Relaxed structures: Fm-3m MgS(100) on I-42d CuAlTe2(110)

11 cells of MgS(100) on 3 of CuAlTe2(110), with [013] along [1-10]; the film is strained by +5.0% and −1.5% in the plane and −0.9% along its normal. The learned potential PET-MAD placed the film on the substrate, for up to three pairs of terminations. DFT then relaxed up to 6 Å on each side of the interface, with the rest of the substrate held and the rest of the film rigid, and the same atoms of each slab alone.

The interface (27 Al, 27 Cu, 77 Mg, 77 S and 54 Te atoms), relaxed in r2SCAN+rVV10:
262
Lattice="4.9333 6.9338 0 -17.0849 6.9338 0 0 0 50.4" pbc="T T F"
Te -0.092 2.566 7.247
Te -9.837 9.5 7.247
Te -2.498 9.5 7.247
Te -12.335 6.087 7.589
Te -4.996 6.087 7.589
Te 2.344 6.087 7.589
Cu -0.405 0.307 8.288
Cu -10.15 7.241 8.288
Cu -2.811 7.241 8.288
Al -5.467 3.648 8.38
Al 1.873 3.648 8.38
Al -7.873 10.581 8.38
Cu -8.181 3.397 9.541
Cu -0.842 3.397 9.541
Cu -10.588 10.33 9.541
Te -3.499 2.682 9.778
Te -8.527 5.999 9.762
Te -1.187 5.999 9.762
Al -13.434 7.007 9.753
Al -6.095 7.007 9.753
Al 1.245 7.007 9.753
Te -13.245 9.616 9.778
Te -5.905 9.615 9.778
Te -10.933 12.933 9.762
Te 0.058 2.599 11.84
Cu -4.847 3.472 11.823
Te -9.688 9.533 11.84
Te -2.348 9.533 11.84
Cu -14.593 10.406 11.823
Cu -7.253 10.406 11.823
Te -12.235 6.05 11.912
Te -4.896 6.05 11.912
Te 2.443 6.05 11.912
Al -9.756 6.899 11.883
Al -2.417 6.899 11.883
Al -12.162 13.833 11.883
Te -3.676 2.569 13.962
Al -8.542 3.467 14
Al -1.203 3.467 14
Te -8.505 6.098 14.038
Te -1.166 6.098 14.038
Cu -13.415 6.934 14
Cu -6.076 6.934 14
Cu 1.264 6.934 14
Te -13.422 9.503 13.962
Te -6.083 9.503 13.962
Al -10.948 10.401 14
Te -10.911 13.032 14.038
Cu 0 0 16.127
Al -4.873 3.467 16.127
Al 2.467 3.467 16.127
Te -12.175 6.098 16.089
Te -4.836 6.098 16.089
Te 2.504 6.098 16.089
Cu -9.745 6.934 16.127
Cu -2.406 6.934 16.127
Al -7.279 10.401 16.127
Te -0.007 2.569 16.165
Te -9.752 9.503 16.165
Te -2.413 9.503 16.165
Te -8.549 6.036 18.217
Te -1.21 6.036 18.217
Te -10.955 12.97 18.217
Te -3.633 2.631 18.293
Cu -8.542 3.467 18.255
Cu -1.203 3.467 18.255
Al -13.415 6.934 18.255
Al -6.076 6.934 18.255
Al 1.264 6.934 18.255
Te -13.378 9.565 18.293
Te -6.039 9.565 18.293
Cu -10.948 10.401 18.255
Te 0.03 2.641 20.347
Te -9.671 9.543 20.26
Te -2.331 9.567 20.346
Al -0.013 0.005 20.367
Cu 2.469 3.468 20.43
Te -12.222 6.047 20.401
Te -4.868 6.026 20.41
Te 2.445 6.059 20.447
Al -9.751 6.931 20.358
Al -2.399 6.933 20.386
Cu -7.269 10.429 20.377
Cu -4.816 3.441 20.478
Cu -6.072 7.099 22.375
Al -11.004 10.309 22.365
Al -8.484 3.54 22.499
Al -1.169 3.45 22.55
Te -1.092 6.109 22.531
Te -8.451 6.156 22.506
Cu -13.416 6.862 22.499
Cu 1.312 7.029 22.539
Te -13.468 9.427 22.542
Te -6.046 9.637 22.492
Te -10.907 12.926 22.465
Te -3.664 2.685 22.708
Cu 4.433 6.818 24.042
Cu -10.23 6.987 24.067
Cu -2.635 7.31 24.085
Te -9.844 9.462 24.507
Te 0.018 2.309 24.61
Te -4.958 6.556 24.587
Al 2.422 3.426 24.734
Te -12.441 6.046 24.686
Te 2.191 5.977 24.702
Te -2.234 9.743 24.674
Al -7.389 10.37 24.657
Al -4.778 4.011 24.789
S -6.932 9.497 26.826
S -14.104 10.094 27.02
S -4.201 4.153 27.063
Mg -5.757 7.079 27.309
Mg 1.37 5.705 27.537
Mg 0.662 1.797 27.636
Mg -6.439 2.951 27.642
S -7.793 5.448 27.592
S -14.966 6.508 27.647
S -0.06 7.751 27.649
Mg -12.767 7.971 27.627
Mg -2.73 2.286 27.747
S -0.684 4.073 27.717
Mg -2.061 6.245 27.732
Mg -4.883 10.77 27.694
Mg -8.573 11.37 27.694
Mg -12.041 11.879 27.721
S 3.587 7.14 27.782
Mg -9.416 7.435 27.764
S -3.597 8.381 27.76
S -10.629 9.675 27.808
S -11.333 5.921 27.885
S -5.7 6.869 30.127
S 0.776 1.856 30.224
S -6.355 3.131 30.204
Mg -0.68 4.039 30.209
Mg -7.774 5.332 30.16
S 1.452 5.56 30.211
Mg -14.927 6.555 30.186
Mg -0.005 7.788 30.182
S -12.84 8.152 30.237
Mg -3.591 8.412 30.233
S -5.005 10.605 30.239
S -2.853 2.471 30.258
Mg -4.281 4.64 30.323
Mg -11.375 5.917 30.31
S -2.196 6.184 30.257
Mg 3.546 7.16 30.253
S -9.158 7.546 30.273
Mg -10.678 9.69 30.263
S -8.524 11.238 30.255
S -12.148 11.857 30.252
Mg -7.094 9.086 30.371
Mg -14.241 10.317 30.353
Mg 0.734 1.817 32.821
Mg -2.821 2.448 32.821
Mg -6.376 3.078 32.821
S -0.699 4.023 32.821
S -4.254 4.654 32.821
S -7.809 5.284 32.821
Mg 1.423 5.599 32.821
S -11.364 5.915 32.821
Mg -2.132 6.23 32.821
S -14.918 6.545 32.821
Mg -5.687 6.86 32.821
S 3.545 7.175 32.821
Mg -9.242 7.49 32.821
S -0.01 7.806 32.821
Mg -12.796 8.121 32.821
S -3.565 8.436 32.821
S -7.12 9.066 32.821
S -10.674 9.697 32.821
S -14.229 10.327 32.821
Mg -4.997 10.642 32.821
Mg -8.552 11.273 32.821
Mg -12.107 11.903 32.821
S 0.734 1.817 35.389
S -2.821 2.448 35.389
S -6.376 3.078 35.389
Mg -0.699 4.023 35.389
Mg -4.254 4.654 35.389
Mg -7.809 5.284 35.389
S 1.423 5.599 35.389
Mg -11.364 5.915 35.389
S -2.132 6.23 35.389
Mg -14.918 6.545 35.389
S -5.687 6.86 35.389
Mg 3.545 7.175 35.389
S -9.242 7.49 35.389
Mg -0.01 7.806 35.389
S -12.796 8.121 35.389
Mg -3.565 8.436 35.389
Mg -7.12 9.066 35.389
Mg -10.674 9.697 35.389
Mg -14.229 10.327 35.389
S -4.997 10.642 35.389
S -8.552 11.273 35.389
S -12.107 11.903 35.389
Mg 0.734 1.817 37.957
Mg -2.821 2.448 37.957
Mg -6.376 3.078 37.957
S -0.699 4.023 37.957
S -4.254 4.654 37.957
S -7.809 5.284 37.957
Mg 1.423 5.599 37.957
S -11.364 5.915 37.957
Mg -2.132 6.23 37.957
S -14.918 6.545 37.957
Mg -5.687 6.86 37.957
S 3.545 7.175 37.957
Mg -9.242 7.49 37.957
S -0.01 7.806 37.957
Mg -12.796 8.121 37.957
S -3.565 8.436 37.957
S -7.12 9.066 37.957
S -10.674 9.697 37.957
S -14.229 10.327 37.957
Mg -4.997 10.642 37.957
Mg -8.552 11.273 37.957
Mg -12.107 11.903 37.957
S 0.732 1.815 40.495
S -2.823 2.445 40.495
S -6.378 3.075 40.495
S 1.421 5.597 40.495
S -2.134 6.227 40.495
S -5.688 6.857 40.495
S -9.243 7.488 40.495
S -12.798 8.118 40.495
S -4.999 10.639 40.495
S -8.554 11.27 40.495
S -12.109 11.9 40.495
Mg -0.699 4.025 40.57
Mg -4.253 4.656 40.57
Mg -7.808 5.286 40.57
Mg -11.363 5.916 40.57
Mg -14.918 6.547 40.57
Mg 3.546 7.177 40.57
Mg -0.009 7.807 40.57
Mg -3.564 8.438 40.57
Mg -7.119 9.068 40.57
Mg -10.674 9.698 40.57
Mg -14.229 10.329 40.57
Mg 0.729 1.82 42.98
Mg -2.826 2.45 42.98
Mg -6.38 3.081 42.98
Mg 1.418 5.602 42.98
Mg -2.136 6.232 42.98
Mg -5.691 6.863 42.98
Mg -9.246 7.493 42.98
Mg -12.801 8.123 42.98
Mg -5.002 10.645 42.98
Mg -8.557 11.275 42.98
Mg -12.112 11.905 42.98
S -0.702 4.021 43.157
S -4.256 4.652 43.157
S -7.811 5.282 43.157
S -11.366 5.912 43.157
S -14.921 6.543 43.157
S 3.542 7.173 43.157
S -0.012 7.803 43.157
S -3.567 8.434 43.157
S -7.122 9.064 43.157
S -10.677 9.694 43.157
S -14.232 10.325 43.157

The strained slab of Fm-3m MgS(100) alone (77 Mg and 77 S atoms), relaxed in r2SCAN+rVV10:
154
Lattice="4.9333 6.9338 0 -17.0849 6.9338 0 0 0 28.8" pbc="T T F"
S -0.704 4.032 6.619
S -4.259 4.663 6.619
S -7.814 5.293 6.619
S -11.368 5.923 6.619
S -14.923 6.554 6.619
S 3.54 7.184 6.619
S -0.015 7.814 6.62
S -3.569 8.445 6.62
S -7.125 9.075 6.62
S -10.679 9.706 6.619
S -14.234 10.336 6.619
Mg 0.727 1.827 6.801
Mg -2.828 2.458 6.801
Mg -6.383 3.088 6.801
Mg 1.416 5.609 6.801
Mg -2.138 6.24 6.801
Mg -5.693 6.87 6.801
Mg -9.247 7.502 6.801
Mg -12.803 8.132 6.801
Mg -5.003 10.653 6.801
Mg -8.558 11.284 6.801
Mg -12.113 11.913 6.801
Mg -0.702 4.034 9.22
Mg -4.257 4.665 9.22
Mg -7.812 5.295 9.22
Mg -11.366 5.926 9.22
Mg -14.921 6.556 9.22
Mg 3.542 7.186 9.22
Mg -0.013 7.816 9.22
Mg -3.568 8.447 9.22
Mg -7.122 9.077 9.22
Mg -10.677 9.708 9.22
Mg -14.232 10.338 9.22
S 0.731 1.827 9.283
S -2.824 2.458 9.283
S -6.379 3.088 9.283
S 1.42 5.61 9.283
S -2.135 6.24 9.283
S -5.689 6.87 9.283
S -9.245 7.501 9.283
S -12.799 8.131 9.283
S -5 10.652 9.283
S -8.555 11.282 9.283
S -12.11 11.913 9.283
Mg 0.733 1.83 11.832
Mg -2.821 2.46 11.832
Mg -6.376 3.09 11.832
S -0.699 4.036 11.832
S -4.254 4.666 11.832
S -7.809 5.297 11.832
Mg 1.423 5.612 11.832
S -11.364 5.927 11.832
Mg -2.132 6.242 11.832
S -14.919 6.557 11.832
Mg -5.687 6.872 11.832
S 3.545 7.188 11.832
Mg -9.242 7.503 11.832
S -0.01 7.818 11.832
Mg -12.796 8.133 11.832
S -3.565 8.448 11.832
S -7.12 9.079 11.832
S -10.675 9.709 11.832
S -14.229 10.339 11.832
Mg -4.998 10.654 11.832
Mg -8.553 11.285 11.832
Mg -12.107 11.915 11.832
S 0.733 1.83 14.401
S -2.821 2.46 14.401
S -6.376 3.09 14.401
Mg -0.699 4.036 14.401
Mg -4.254 4.666 14.401
Mg -7.809 5.297 14.401
S 1.423 5.612 14.401
Mg -11.364 5.927 14.401
S -2.132 6.242 14.401
Mg -14.919 6.557 14.401
S -5.687 6.872 14.401
Mg 3.545 7.188 14.401
S -9.242 7.503 14.401
Mg -0.01 7.818 14.401
S -12.796 8.133 14.401
Mg -3.565 8.448 14.401
Mg -7.12 9.079 14.401
Mg -10.675 9.709 14.401
Mg -14.229 10.339 14.401
S -4.998 10.654 14.401
S -8.553 11.285 14.401
S -12.107 11.915 14.401
Mg 0.733 1.83 16.969
Mg -2.821 2.46 16.969
Mg -6.376 3.09 16.969
S -0.699 4.036 16.969
S -4.254 4.666 16.969
S -7.809 5.297 16.969
Mg 1.423 5.612 16.969
S -11.364 5.927 16.969
Mg -2.132 6.242 16.969
S -14.919 6.557 16.969
Mg -5.687 6.872 16.969
S 3.545 7.188 16.969
Mg -9.242 7.503 16.969
S -0.01 7.818 16.969
Mg -12.796 8.133 16.969
S -3.565 8.448 16.969
S -7.12 9.079 16.969
S -10.675 9.709 16.969
S -14.229 10.339 16.969
Mg -4.998 10.654 16.969
Mg -8.553 11.285 16.969
Mg -12.107 11.915 16.969
S 0.732 1.827 19.507
S -2.823 2.457 19.507
S -6.378 3.088 19.507
S 1.421 5.609 19.507
S -2.134 6.239 19.507
S -5.689 6.87 19.507
S -9.243 7.5 19.507
S -12.798 8.13 19.507
S -4.999 10.652 19.507
S -8.554 11.282 19.507
S -12.109 11.913 19.507
Mg -0.699 4.038 19.581
Mg -4.254 4.668 19.581
Mg -7.808 5.298 19.581
Mg -11.363 5.929 19.581
Mg -14.918 6.559 19.581
Mg 3.545 7.189 19.581
Mg -0.01 7.82 19.581
Mg -3.564 8.45 19.581
Mg -7.119 9.08 19.581
Mg -10.674 9.711 19.581
Mg -14.229 10.341 19.581
Mg 0.729 1.832 21.992
Mg -2.826 2.463 21.992
Mg -6.381 3.093 21.992
Mg 1.418 5.614 21.992
Mg -2.137 6.245 21.992
Mg -5.691 6.875 21.992
Mg -9.246 7.505 21.992
Mg -12.801 8.136 21.992
Mg -5.002 10.657 21.992
Mg -8.557 11.287 21.992
Mg -12.112 11.918 21.992
S -0.702 4.034 22.169
S -4.257 4.664 22.169
S -7.811 5.295 22.169
S -11.366 5.925 22.169
S -14.921 6.555 22.169
S 3.542 7.186 22.169
S -0.013 7.816 22.169
S -3.567 8.446 22.169
S -7.122 9.076 22.169
S -10.677 9.707 22.169
S -14.232 10.337 22.169
